Relaxed structures: P63/mmc TaS2(0001) on Fm-3m BaO(100)

5 cells of TaS2(0001) on 3 of BaO(100), with [1-100] along [001]; the film is strained by −0.4% and −4.1% in the plane and +2.0% along its normal. The learned potential PET-MAD placed the film on the substrate, for up to three pairs of terminations. DFT then relaxed up to 6 Å on each side of the interface, with the rest of the substrate held and the rest of the film rigid, and the same atoms of each slab alone.

The interface (21 Ba, 21 O, 20 S and 10 Ta atoms), relaxed in r2SCAN+rVV10:
72
Lattice="3.9007 3.9007 0 -7.8013 3.9007 0 0 0 43.2" pbc="T T F"
Ba -3.901 3.9 7.122
Ba 0 3.9 7.122
Ba 3.9 3.9 7.122
O -1.955 1.942 7.26
O -5.856 5.843 7.26
O -1.955 5.843 7.26
O -0.007 0.004 9.794
O -3.908 3.905 9.794
O -0.007 3.905 9.794
Ba -1.947 1.954 9.852
Ba 1.953 1.954 9.852
Ba -1.947 5.855 9.852
Ba 0 0 12.632
O -1.95 1.95 12.632
O 1.95 1.95 12.632
Ba -3.901 3.901 12.632
Ba 0 3.901 12.632
O -1.95 5.851 12.632
O 0 0 15.39
Ba -1.95 1.95 15.39
Ba 1.95 1.95 15.39
O -3.901 3.901 15.39
O 0 3.901 15.39
Ba -1.95 5.851 15.39
Ba 0 0 18.148
O -1.95 1.95 18.148
O 1.95 1.95 18.148
Ba -3.901 3.901 18.148
Ba 0 3.901 18.148
O -1.95 5.851 18.148
O 0.007 0.007 20.929
Ba -1.944 1.955 20.945
O -3.897 3.904 20.933
O 0.008 3.905 20.923
Ba -1.949 5.849 20.945
Ba -5.843 5.856 20.946
O -1.954 1.967 23.458
O 1.939 1.974 23.458
O -1.941 5.883 23.453
Ba -7.779 3.918 23.794
Ba -3.911 3.879 23.79
Ba 0.023 3.909 23.797
S -0.523 2.499 26.781
S 2.591 3.283 26.782
S -5.972 4.062 26.772
S -2.849 4.856 26.787
S 0.254 5.639 26.773
Ta 0.015 0.695 28.367
Ta -2.33 3.034 28.37
Ta 0.795 3.822 28.367
Ta -4.665 5.373 28.369
Ta -1.547 6.161 28.377
S -0.518 2.507 29.93
S 2.598 3.29 29.931
S -5.981 4.072 29.936
S -2.86 4.85 29.938
S 0.262 5.629 29.938
S -1.871 1.177 32.872
S 1.25 1.958 32.872
S -4.211 3.518 32.872
S -1.09 4.298 32.872
S -3.431 6.638 32.872
Ta -0.063 0.646 34.442
Ta -2.403 2.986 34.442
Ta 0.717 3.766 34.442
Ta -4.744 5.326 34.442
Ta -1.623 6.107 34.442
S -1.872 1.177 36.025
S 1.248 1.958 36.025
S -4.213 3.518 36.025
S -1.092 4.298 36.025
S -3.432 6.638 36.025

The strained slab of P63/mmc TaS2(0001) alone (20 S and 10 Ta atoms), relaxed in r2SCAN+rVV10:
30
Lattice="3.9007 3.9007 0 -7.8013 3.9007 0 0 0 22.4" pbc="T T F"
S -0.525 2.498 6.563
S 2.596 3.278 6.563
S -5.986 4.058 6.563
S -2.865 4.838 6.563
S 0.255 5.619 6.564
Ta 0.009 0.681 8.146
Ta -2.332 3.022 8.145
Ta 0.787 3.801 8.145
Ta -4.673 5.363 8.145
Ta -1.553 6.141 8.146
S -0.523 2.498 9.719
S 2.598 3.278 9.719
S -5.983 4.058 9.719
S -2.864 4.838 9.719
S 0.258 5.619 9.719
S -1.831 1.194 12.69
S 1.29 1.975 12.69
S -4.171 3.535 12.69
S -1.051 4.315 12.69
S -3.391 6.655 12.69
Ta -0.023 0.662 14.259
Ta -2.363 3.003 14.259
Ta 0.757 3.783 14.259
Ta -4.704 5.343 14.259
Ta -1.583 6.123 14.259
S -1.832 1.194 15.843
S 1.288 1.974 15.843
S -4.173 3.535 15.843
S -1.052 4.315 15.843
S -3.393 6.655 15.843
